Relaxed structures: Fm-3m BaO(100) on I-42m Cu2ZnGeSe4(001)

2 cells of BaO(100) on 1 of Cu2ZnGeSe4(001), with [010] along [100]; the film is strained by +0.8% and +0.8% in the plane and −0.3% along its normal. The learned potential PET-MAD placed the film on the substrate, for up to three pairs of terminations. DFT then relaxed up to 6 Å on each side of the interface, with the rest of the substrate held and the rest of the film rigid, and the same atoms of each slab alone.

The interface (14 Ba, 8 Cu, 4 Ge, 14 O, 16 Se and 4 Zn atoms), relaxed in r2SCAN+rVV10:
60
Lattice="5.5615 0 0 0 5.5615 0 0 0 53.76" pbc="T T F"
Cu 2.776 0.016 7.22
Se 4.402 1.509 7.41
Se 1.171 4.062 7.41
Zn 2.779 2.779 8.822
Ge 5.56 5.56 8.882
Se 1.375 1.36 10.319
Se 4.185 4.201 10.319
Cu 2.781 0 11.661
Cu 0 2.781 11.661
Se 4.144 1.417 13.006
Se 1.417 4.144 13.006
Zn 0 0 14.445
Ge 2.781 2.781 14.445
Se 1.417 1.417 15.884
Se 4.144 4.144 15.884
Cu 2.781 0 17.229
Cu 0 2.781 17.229
Se 4.198 1.363 18.574
Se 1.363 4.198 18.574
Ge 0 0 20.013
Zn 2.781 2.781 20.013
Se 1.363 1.363 21.452
Se 4.198 4.198 21.452
Cu 5.558 2.777 22.794
Cu 2.78 5.561 22.8
Se 4.154 1.408 24.136
Se 1.402 4.149 24.131
Ge 2.772 2.776 25.549
Zn 5.556 5.553 25.606
Se 1.51 1.357 27.017
Se 4.048 4.181 27.016
Cu 5.525 2.728 28.158
Ba 2.727 2.751 30.044
O 5.489 2.701 30.078
Ba 5.537 5.502 30.064
O 2.563 5.375 30.34
O 5.49 5.507 32.733
O 2.743 2.706 32.759
Ba 5.516 2.726 32.805
Ba 2.731 5.506 32.827
Ba 2.72 2.715 35.561
O 5.501 2.715 35.561
O 2.72 5.496 35.561
Ba 5.501 5.496 35.561
O 2.72 2.715 38.311
Ba 5.501 2.715 38.311
Ba 2.72 5.496 38.311
O 5.501 5.496 38.311
Ba 2.72 2.715 41.062
O 5.501 2.715 41.062
O 2.72 5.496 41.062
Ba 5.501 5.496 41.062
Ba 5.504 2.718 43.826
Ba 2.723 5.499 43.826
O 2.708 2.712 43.883
O 5.489 5.493 43.883
O 5.496 2.699 46.407
O 2.716 5.479 46.407
Ba 2.719 2.712 46.537
Ba 5.5 5.493 46.537

The strained slab of Fm-3m BaO(100) alone (14 Ba and 14 O atoms), relaxed in r2SCAN+rVV10:
28
Lattice="5.5615 0 0 0 5.5615 0 0 0 30.24" pbc="T T F"
Ba 2.717 2.696 6.902
Ba 5.498 5.477 6.903
O 5.5 2.7 7.032
O 2.719 5.481 7.033
O 2.724 2.703 9.534
O 5.505 5.483 9.534
Ba 5.5 2.704 9.611
Ba 2.718 5.484 9.611
Ba 2.728 2.71 12.376
O 5.508 2.71 12.376
O 2.728 5.491 12.376
Ba 5.508 5.491 12.376
O 2.728 2.71 15.126
Ba 5.508 2.71 15.126
Ba 2.728 5.491 15.126
O 5.508 5.491 15.126
Ba 2.728 2.71 17.877
O 5.508 2.71 17.877
O 2.728 5.491 17.877
Ba 5.508 5.491 17.877
Ba 5.511 2.713 20.641
Ba 2.731 5.494 20.641
O 2.715 2.708 20.698
O 5.496 5.489 20.698
O 5.504 2.694 23.222
O 2.723 5.475 23.222
Ba 2.726 2.708 23.352
Ba 5.507 5.488 23.352
